Relaxed point defects in NaTl4In5Se10 (R-3m)

Each is one defect in a periodic cell, named by the atoms that it adds and removes. Nearby atoms may have rearranged, and its site needn't be the most stable one. Unless it was free, the lattice is the bulk crystal's, which may come from another functional.

Tl in place of one In atom (In79Na16Se160Tl65, charge -2), relaxed in r2SCAN+rVV10:
320
Lattice="-16.0401 0 0 -8.02 -13.8911 0 -8.02 4.6304 37.4284" pbc="T T T"
Na -18.046 -10.418 -0.003
Na -14.035 -10.419 -0.002
Na -10.025 -10.418 -0.001
Na -6.015 -10.418 -0.001
Na -16.041 -6.945 -0.003
Na -12.03 -6.945 0
Na -8.019 -6.946 0.002
Na -4.011 -6.946 -0.001
Na -14.035 -3.473 0
Na -10.025 -3.473 0.002
Na -6.015 -3.473 0.001
Na -2.005 -3.472 -0.001
Na -12.03 0 0
Na -8.02 0 -0.001
Na -4.01 0 -0.001
Na 0 0 0
Se -20.051 -11.572 1.885
Se -16.04 -11.577 1.88
Se -12.031 -11.572 1.885
Se -8.019 -11.572 1.889
Se -18.05 -8.096 1.878
Se -14.03 -8.096 1.88
Se -10.024 -8.097 1.889
Se -6.015 -8.099 1.891
Se -16.041 -4.626 1.884
Se -12.027 -4.625 1.891
Se -8.02 -4.626 1.89
Se -4.011 -4.626 1.89
Se -14.035 -1.152 1.888
Se -10.024 -1.154 1.891
Se -6.015 -1.154 1.889
Se -2.005 -1.153 1.89
In -22.059 -12.733 3.432
In -18.052 -12.731 3.428
In -14.039 -12.733 3.429
In -10.032 -12.731 3.431
In -20.053 -9.261 3.429
In -16.047 -9.26 3.415
In -12.035 -9.26 3.428
In -8.028 -9.26 3.434
In -18.049 -5.789 3.429
In -14.042 -5.787 3.428
In -10.029 -5.788 3.433
In -6.022 -5.786 3.432
In -16.044 -2.316 3.43
In -12.038 -2.313 3.434
In -8.024 -2.315 3.433
In -4.017 -2.314 3.434
Se -18.045 -10.414 4.946
Se -14.053 -10.413 4.943
Se -16.048 -6.958 4.944
Se -22.061 -10.418 4.955
Se -10.036 -10.419 4.957
Se -20.057 -6.947 4.954
Se -12.041 -6.946 4.955
Se -8.028 -6.949 4.96
Se -18.052 -3.476 4.954
Se -14.044 -3.478 4.957
Se -10.035 -3.473 4.958
Se -6.022 -3.474 4.96
Se -16.05 -0.001 4.953
Se -12.036 0.001 4.957
Se -8.028 0.002 4.954
Se -4.019 0.001 4.956
Tl -20.036 -11.562 7.249
Tl -12.049 -11.563 7.247
Tl -16.043 -4.647 7.246
Tl -24.063 -11.569 7.253
Tl -16.043 -11.571 7.254
Tl -22.055 -8.1 7.259
Tl -18.048 -8.1 7.254
Tl -14.038 -8.099 7.256
Tl -10.03 -8.101 7.259
Tl -20.051 -4.628 7.259
Tl -12.036 -4.628 7.261
Tl -8.022 -4.628 7.256
Tl -18.049 -1.157 7.255
Tl -14.036 -1.157 7.253
Tl -6.017 -1.152 7.258
Tl -10.027 -1.15 7.259
Se -22.031 -12.711 9.48
Se -10.056 -12.71 9.479
Se -16.041 -9.254 9.542
Se -24.06 -9.245 9.524
Se -20.049 -9.249 9.538
Se -12.035 -9.25 9.541
Se -22.056 -5.781 9.534
Se -18.052 -5.786 9.541
Se -14.033 -5.786 9.541
Se -10.028 -5.782 9.532
Se -20.057 -2.312 9.531
Se -16.041 -2.347 9.48
Se -12.022 -2.312 9.527
Se -8.021 -2.31 9.533
Se -10.02 1.163 9.541
Se -6.024 1.162 9.54
In -16.044 0.001 10.978
In -22.062 -10.413 11.065
In -18.052 -10.415 11.078
In -14.037 -10.417 11.078
In -10.026 -10.413 11.066
In -20.061 -6.94 11.09
In -16.045 -6.938 11.077
In -12.029 -6.938 11.091
In -8.026 -6.94 11.076
In -18.051 -3.47 11.069
In -14.036 -3.467 11.068
In -10.026 -3.472 11.077
In -6.023 -3.471 11.078
In -12.035 0 11.066
In -8.024 -0.004 11.09
In -4.015 0.002 11.067
Se -24.066 -11.62 12.523
Se -18.012 -1.133 12.53
Se -14.081 -1.134 12.528
Se -20.064 -11.58 12.588
Se -16.049 -11.576 12.601
Se -12.029 -11.578 12.59
Se -22.069 -8.104 12.6
Se -18.052 -8.102 12.601
Se -14.043 -8.103 12.601
Se -10.026 -8.107 12.6
Se -20.061 -4.623 12.601
Se -16.046 -4.621 12.591
Se -12.037 -4.621 12.601
Se -8.028 -4.632 12.589
Se -10.036 -1.162 12.6
Se -6.018 -1.164 12.602
Tl -24.062 -9.339 14.897
Tl -20.063 -9.255 14.91
Tl -16.043 -9.258 14.909
Tl -12.019 -9.255 14.912
Tl -18.052 -5.776 14.911
Tl -14.028 -5.774 14.911
Tl -19.986 -2.273 14.887
Tl -16.04 -2.301 14.898
Tl -12.098 -2.27 14.894
Tl -10.031 1.149 14.909
Tl -18.035 1.159 14.897
Tl -14.045 1.157 14.899
Tl -6.011 1.15 14.909
Tl -22.098 -5.764 14.979
Tl -9.988 -5.764 14.974
Tl -8.021 -2.358 14.976
Se -24.06 -7.182 17.059
Se -21.843 -3.352 17.061
Se -10.233 -3.352 17.059
Se -26.077 -10.429 17.206
Se -22.039 -10.429 17.205
Se -18.035 -10.411 17.169
Se -14.041 -10.408 17.168
Se -16.037 -6.953 17.166
Se -20.035 -6.944 17.168
Se -12.038 -6.946 17.171
Se -18.017 -3.47 17.204
Se -14.054 -3.471 17.204
Se -20.034 0.025 17.203
Se -16.036 0.007 17.194
Se -12.036 0.024 17.204
Se -8.014 0.015 17.165
In -24.061 -11.571 18.723
In -20.048 -11.574 18.714
In -22.059 -8.091 18.713
In -18.044 -8.102 18.702
In -14.033 -8.101 18.702
In -10.023 -8.094 18.715
In -20.053 -4.627 18.713
In -16.038 -4.628 18.712
In -12.026 -4.63 18.713
Tl -8.018 -4.629 18.711
In -22.055 -1.163 18.708
In -18.043 -1.156 18.723
In -14.034 -1.157 18.723
In -10.018 -1.166 18.711
In -8.019 2.313 18.702
In -4.008 2.316 18.712
Se -20.043 -9.281 20.222
Se -16.041 -9.265 20.231
Se -12.043 -9.284 20.223
Se -18.023 -5.787 20.219
Se -14.062 -5.788 20.223
Se -10.038 1.171 20.222
Se -6.002 1.172 20.218
Se -24.065 -9.272 20.259
Se -20.039 -2.31 20.252
Se -16.042 -2.304 20.26
Se -12.043 -2.314 20.257
Se -18.037 1.15 20.259
Se -14.043 1.153 20.255
Se -21.846 -5.904 20.365
Se -10.233 -5.906 20.363
Se -8.017 -2.077 20.364
Tl -24.057 -6.899 22.448
Tl -22.092 -3.495 22.448
Tl -9.98 -3.494 22.447
Tl -26.067 -10.41 22.516
Tl -22.048 -10.407 22.516
Tl -18.035 -10.415 22.526
Tl -14.044 -10.417 22.528
Tl -19.983 -6.987 22.531
Tl -16.04 -6.957 22.527
Tl -12.093 -6.985 22.537
Tl -18.051 -3.483 22.513
Tl -14.026 -3.484 22.514
Tl -20.06 -0.003 22.514
Tl -16.037 -0.001 22.517
Tl -12.015 -0.003 22.517
Tl -8.018 0.08 22.527
Se -26.061 -8.095 24.825
Se -22.044 -8.097 24.828
Se -24.052 -4.628 24.838
Se -20.044 -4.637 24.827
Se -16.034 -4.639 24.836
Se -12.019 -4.637 24.822
Se -22.056 -1.154 24.827
Se -18.037 -1.156 24.827
Se -14.028 -1.157 24.825
Se -10.011 -1.154 24.828
Se -20.051 2.32 24.835
Se -16.032 2.315 24.825
Se -12.016 2.321 24.837
Se -18.001 -8.125 24.898
Se -14.068 -8.126 24.896
Se -8.014 2.358 24.904
In -24.056 -9.257 26.336
In -26.058 -5.788 26.347
In -22.054 -5.788 26.349
In -24.055 -2.321 26.35
In -20.052 -2.32 26.335
In -16.035 -2.322 26.348
In -12.019 -2.323 26.335
In -18.045 1.158 26.348
In -14.028 1.156 26.347
In -28.064 -9.262 26.358
In -20.045 -9.261 26.36
In -16.037 -9.262 26.445
In -18.044 -5.792 26.357
In -14.028 -5.789 26.356
In -22.053 1.152 26.359
In -10.02 1.153 26.361
Se -26.057 -10.421 27.886
Se -22.06 -10.423 27.886
Se -24.061 -6.951 27.893
Se -20.058 -6.948 27.899
Se -16.038 -6.914 27.945
Se -12.023 -6.949 27.895
Se -22.052 -3.478 27.894
Se -18.048 -3.474 27.884
Se -14.028 -3.473 27.885
Se -10.024 -3.479 27.893
Se -20.045 -0.01 27.887
Se -16.039 -0.006 27.883
Se -12.033 -0.012 27.886
Se -8.02 -0.015 27.9
Se -22.025 3.45 27.945
Se -10.049 3.452 27.946
Tl -26.064 -8.109 30.167
Tl -22.054 -8.11 30.167
Tl -18.045 -8.103 30.173
Tl -14.03 -8.104 30.172
Tl -24.058 -4.633 30.17
Tl -20.045 -4.632 30.167
Tl -16.037 -4.613 30.179
Tl -12.03 -4.633 30.166
Tl -22.05 -1.16 30.167
Tl -18.043 -1.161 30.171
Tl -14.034 -1.162 30.172
Tl -10.026 -1.161 30.168
Tl -20.031 2.303 30.179
Tl -16.039 2.311 30.171
Tl -12.044 2.302 30.176
Tl -8.017 2.307 30.173
Se -28.06 -9.262 32.472
Se -24.053 -9.262 32.473
Se -20.045 -9.262 32.472
Se -16.032 -9.26 32.475
Se -26.059 -5.787 32.468
Se -22.046 -5.789 32.469
Se -18.035 -5.783 32.472
Se -14.027 -5.783 32.474
Se -24.052 -2.313 32.468
Se -20.04 -2.314 32.473
Se -16.033 -2.303 32.482
Se -12.024 -2.315 32.474
Se -22.044 1.158 32.474
Se -18.027 1.153 32.485
Se -14.036 1.153 32.482
Se -10.02 1.158 32.472
In -28.064 -6.948 33.994
In -24.056 -6.946 33.995
In -20.043 -6.947 33.993
In -16.035 -6.946 33.998
In -26.059 -3.474 33.996
In -22.051 -3.474 33.994
In -18.038 -3.473 34
In -14.033 -3.472 33.999
In -24.055 -0.001 33.993
In -20.044 -0.001 34
In -16.034 -0.001 34.012
In -12.027 -0.001 33.999
In -22.047 3.472 33.998
In -18.041 3.472 33.999
In -14.03 3.47 33.999
In -10.021 3.471 33.996
Se -30.076 -8.108 35.541
Se -26.065 -8.107 35.54
Se -22.056 -8.107 35.537
Se -18.045 -8.108 35.539
Se -28.07 -4.635 35.537
Se -24.06 -4.635 35.539
Se -20.052 -4.635 35.538
Se -16.041 -4.636 35.544
Se -26.066 -1.163 35.539
Se -22.057 -1.163 35.538
Se -18.05 -1.165 35.549
Se -14.03 -1.164 35.549
Se -24.06 2.311 35.539
Se -20.051 2.31 35.544
Se -16.041 2.316 35.548
Se -12.03 2.311 35.542

Tl in place of one In atom (In79Na16Se160Tl65, charge -1, atomic moments summing to 0.6 μB), relaxed in r2SCAN+rVV10:
320
Lattice="-16.0401 0 0 -8.02 -13.8911 0 -8.02 4.6304 37.4284" pbc="T T T"
Na -18.046 -10.418 -0.003
Na -14.035 -10.418 -0.003
Na -10.025 -10.418 -0.001
Na -6.015 -10.418 0
Na -16.041 -6.944 -0.003
Na -12.031 -6.946 0
Na -8.019 -6.947 0.003
Na -4.01 -6.946 0
Na -14.035 -3.473 0
Na -10.024 -3.473 0.004
Na -6.014 -3.473 0.003
Na -2.005 -3.473 0
Na -12.03 0 0.001
Na -8.02 0 0
Na -4.01 0 -0.001
Na 0 0 0
Se -20.051 -11.571 1.888
Se -16.04 -11.574 1.883
Se -12.03 -11.571 1.886
Se -8.02 -11.571 1.893
Se -18.048 -8.095 1.882
Se -14.032 -8.096 1.882
Se -10.024 -8.097 1.892
Se -6.015 -8.098 1.894
Se -16.04 -4.625 1.887
Se -12.029 -4.625 1.894
Se -8.02 -4.625 1.894
Se -4.011 -4.625 1.893
Se -14.036 -1.153 1.892
Se -10.025 -1.153 1.894
Se -6.015 -1.153 1.892
Se -2.005 -1.152 1.892
In -22.059 -12.731 3.431
In -18.052 -12.73 3.428
In -14.04 -12.73 3.428
In -10.032 -12.731 3.431
In -20.054 -9.26 3.428
In -16.046 -9.259 3.417
In -12.036 -9.26 3.427
In -8.026 -9.258 3.435
In -18.049 -5.787 3.428
In -14.042 -5.787 3.428
In -10.03 -5.786 3.434
In -6.021 -5.786 3.433
In -16.046 -2.315 3.43
In -12.036 -2.313 3.436
In -8.025 -2.314 3.433
In -4.016 -2.313 3.435
Se -18.046 -10.414 4.948
Se -14.05 -10.414 4.947
Se -16.049 -6.953 4.948
Se -22.061 -10.417 4.957
Se -10.036 -10.418 4.957
Se -20.056 -6.947 4.955
Se -12.041 -6.947 4.956
Se -8.028 -6.947 4.962
Se -18.053 -3.475 4.956
Se -14.045 -3.476 4.957
Se -10.035 -3.472 4.961
Se -6.022 -3.472 4.961
Se -16.049 0 4.955
Se -12.037 0.002 4.958
Se -8.028 0.003 4.955
Se -4.02 0.002 4.957
Tl -24.063 -11.569 7.245
Tl -20.041 -11.563 7.243
Tl -16.042 -11.57 7.246
Tl -12.046 -11.564 7.242
Tl -22.055 -8.1 7.25
Tl -18.047 -8.1 7.246
Tl -14.039 -8.1 7.246
Tl -10.03 -8.1 7.249
Tl -20.051 -4.628 7.249
Tl -16.045 -4.641 7.24
Tl -12.035 -4.628 7.25
Tl -18.05 -1.156 7.244
Tl -14.036 -1.156 7.246
Tl -10.027 -1.15 7.249
Tl -6.019 -1.151 7.249
Tl -8.023 -4.626 7.251
Se -16.041 -9.253 9.545
Se -12.035 -9.25 9.542
Se -24.061 -9.246 9.532
Se -20.05 -9.25 9.543
Se -22.055 -5.781 9.538
Se -18.051 -5.785 9.542
Se -14.036 -5.785 9.543
Se -10.029 -5.782 9.535
Se -20.056 -2.31 9.535
Se -16.043 -2.33 9.503
Se -12.025 -2.31 9.534
Se -8.022 -2.306 9.537
Se -18.066 1.175 9.503
Se -14.021 1.174 9.502
Se -10.022 1.164 9.544
Se -6.022 1.164 9.543
In -16.045 0.004 11.01
In -22.061 -10.414 11.066
In -18.051 -10.414 11.076
In -14.038 -10.416 11.076
In -10.028 -10.412 11.066
In -20.058 -6.939 11.085
In -16.047 -6.939 11.076
In -12.032 -6.94 11.084
In -8.026 -6.939 11.072
In -18.052 -3.47 11.068
In -14.039 -3.467 11.067
In -10.027 -3.471 11.073
In -6.023 -3.469 11.074
In -12.036 0.004 11.066
In -8.024 0.001 11.084
In -4.017 0.004 11.067
Se -24.067 -11.599 12.552
Se -20.063 -11.578 12.592
Se -16.049 -11.575 12.602
Se -12.031 -11.577 12.593
Se -22.068 -8.103 12.599
Se -18.054 -8.102 12.603
Se -14.044 -8.101 12.601
Se -10.027 -8.104 12.6
Se -20.062 -4.624 12.601
Se -16.047 -4.622 12.594
Se -12.036 -4.624 12.599
Se -8.028 -4.63 12.591
Se -10.036 -1.161 12.599
Se -6.02 -1.162 12.602
Se -18.03 -1.143 12.554
Se -14.065 -1.142 12.553
Tl -24.061 -9.303 14.894
Tl -20.06 -9.258 14.897
Tl -16.043 -9.257 14.899
Tl -12.025 -9.258 14.898
Tl -22.08 -5.772 14.929
Tl -18.05 -5.777 14.898
Tl -14.033 -5.777 14.899
Tl -10.003 -5.772 14.93
Tl -20.014 -2.29 14.889
Tl -16.041 -2.302 14.889
Tl -12.069 -2.288 14.891
Tl -8.02 -2.339 14.93
Tl -18.037 1.157 14.888
Tl -14.045 1.157 14.89
Tl -10.032 1.154 14.896
Tl -6.012 1.155 14.897
Se -24.057 -7.091 17.108
Se -21.922 -3.395 17.109
Se -10.152 -3.395 17.107
Se -26.069 -10.425 17.198
Se -22.046 -10.425 17.195
Se -18.039 -10.413 17.171
Se -14.035 -10.411 17.169
Se -20.039 -6.944 17.169
Se -16.037 -6.947 17.168
Se -12.034 -6.945 17.174
Se -18.025 -3.467 17.195
Se -14.046 -3.468 17.197
Se -20.038 0.017 17.194
Se -16.036 0.005 17.192
Se -12.033 0.016 17.196
Se -8.015 0.012 17.169
In -20.05 -11.574 18.711
In -16.038 -11.573 18.7
In -22.053 -8.102 18.71
In -18.042 -8.103 18.7
In -14.037 -8.103 18.701
In -10.025 -8.103 18.712
In -20.045 -4.629 18.709
In -16.039 -4.63 18.711
In -12.032 -4.629 18.711
Tl -8.019 -4.629 18.708
In -18.043 -1.155 18.72
In -14.035 -1.155 18.721
In -10.024 -1.157 18.709
In -6.011 -1.155 18.708
In -16.039 2.316 18.72
In -4.009 2.316 18.711
Se -20.044 -9.274 20.226
Se -16.043 -9.264 20.23
Se -12.04 -9.275 20.226
Se -18.032 -5.79 20.225
Se -14.052 -5.791 20.226
Se -20.045 -2.314 20.247
Se -10.033 1.167 20.224
Se -6.01 1.166 20.224
Se -24.063 -9.27 20.252
Se -21.926 -5.863 20.312
Se -10.156 -5.864 20.311
Se -16.042 -2.311 20.252
Se -12.039 -2.315 20.252
Se -8.019 -2.168 20.311
Se -18.042 1.154 20.252
Se -14.039 1.154 20.251
Tl -26.067 -10.414 22.522
Tl -22.048 -10.413 22.523
Tl -18.035 -10.416 22.53
Tl -14.042 -10.416 22.532
Tl -20.011 -6.97 22.528
Tl -16.038 -6.956 22.531
Tl -12.065 -6.968 22.531
Tl -24.058 -6.921 22.49
Tl -22.075 -3.486 22.489
Tl -18.046 -3.482 22.521
Tl -14.03 -3.48 22.522
Tl -10 -3.486 22.489
Tl -20.055 -0.001 22.521
Tl -16.037 -0.002 22.522
Tl -12.02 0 22.523
Tl -8.019 0.043 22.526
Se -26.06 -8.098 24.822
Se -22.044 -8.099 24.826
Se -24.051 -4.629 24.835
Se -20.044 -4.636 24.825
Se -16.032 -4.637 24.832
Se -12.018 -4.635 24.823
Se -22.052 -1.156 24.825
Se -18.037 -1.158 24.825
Se -14.027 -1.158 24.821
Se -10.012 -1.157 24.826
Se -20.049 2.318 24.833
Se -16.031 2.316 24.823
Se -12.018 2.318 24.833
Se -18.015 -8.117 24.872
Se -14.05 -8.116 24.869
Se -8.013 2.34 24.871
In -24.056 -9.26 26.341
In -20.048 -2.321 26.342
In -16.034 -2.32 26.349
In -12.023 -2.32 26.341
In -14.029 1.153 26.348
In -28.064 -9.262 26.359
In -20.045 -9.263 26.36
In -16.034 -9.265 26.414
In -26.058 -5.791 26.351
In -22.052 -5.79 26.353
In -18.042 -5.791 26.359
In -14.028 -5.791 26.358
In -24.053 -2.32 26.354
In -22.053 1.153 26.359
In -18.042 1.156 26.35
In -10.019 1.154 26.36
Se -26.059 -10.423 27.885
Se -22.059 -10.425 27.883
Se -18.059 -10.434 27.926
Se -24.058 -6.953 27.891
Se -20.054 -6.95 27.895
Se -16.038 -6.93 27.924
Se -12.024 -6.949 27.894
Se -22.051 -3.479 27.893
Se -18.045 -3.474 27.885
Se -14.03 -3.476 27.885
Se -10.025 -3.479 27.889
Se -20.046 -0.009 27.885
Se -16.039 -0.006 27.882
Se -12.03 -0.01 27.884
Se -8.02 -0.014 27.897
Se -5.994 3.456 27.925
Tl -26.063 -8.109 30.181
Tl -22.053 -8.111 30.181
Tl -18.045 -8.105 30.186
Tl -14.03 -8.105 30.186
Tl -24.057 -4.634 30.178
Tl -20.045 -4.632 30.18
Tl -16.036 -4.619 30.189
Tl -12.029 -4.632 30.181
Tl -22.051 -1.161 30.181
Tl -18.042 -1.16 30.185
Tl -14.034 -1.16 30.185
Tl -10.026 -1.161 30.182
Tl -20.035 2.304 30.188
Tl -16.038 2.31 30.185
Tl -12.039 2.303 30.187
Tl -8.017 2.309 30.186
Se -28.06 -9.262 32.473
Se -24.053 -9.264 32.476
Se -20.044 -9.263 32.471
Se -16.031 -9.261 32.476
Se -26.059 -5.788 32.47
Se -22.045 -5.789 32.47
Se -18.036 -5.785 32.472
Se -14.027 -5.785 32.476
Se -24.053 -2.314 32.468
Se -20.039 -2.314 32.477
Se -16.032 -2.307 32.482
Se -12.024 -2.315 32.476
Se -22.045 1.158 32.473
Se -18.029 1.153 32.485
Se -14.034 1.154 32.482
Se -10.019 1.158 32.475
In -28.064 -6.948 33.995
In -24.056 -6.946 33.997
In -20.043 -6.949 33.994
In -16.036 -6.946 34
In -26.059 -3.474 33.998
In -22.052 -3.474 33.996
In -18.037 -3.476 34.002
In -14.032 -3.473 34.002
In -24.053 -0.003 33.994
In -20.044 -0.001 34.003
In -16.034 -0.002 34.013
In -12.027 -0.001 34.001
In -22.047 3.47 34
In -18.041 3.47 34.003
In -14.028 3.47 34.002
In -10.022 3.472 33.998
Se -30.076 -8.108 35.538
Se -26.065 -8.107 35.538
Se -22.056 -8.107 35.536
Se -18.045 -8.108 35.538
Se -28.07 -4.635 35.536
Se -24.061 -4.635 35.537
Se -20.052 -4.636 35.535
Se -16.039 -4.637 35.543
Se -26.065 -1.162 35.536
Se -22.055 -1.164 35.537
Se -18.049 -1.165 35.547
Se -14.032 -1.164 35.548
Se -24.06 2.31 35.536
Se -20.05 2.31 35.544
Se -16.04 2.314 35.546
Se -12.029 2.31 35.542
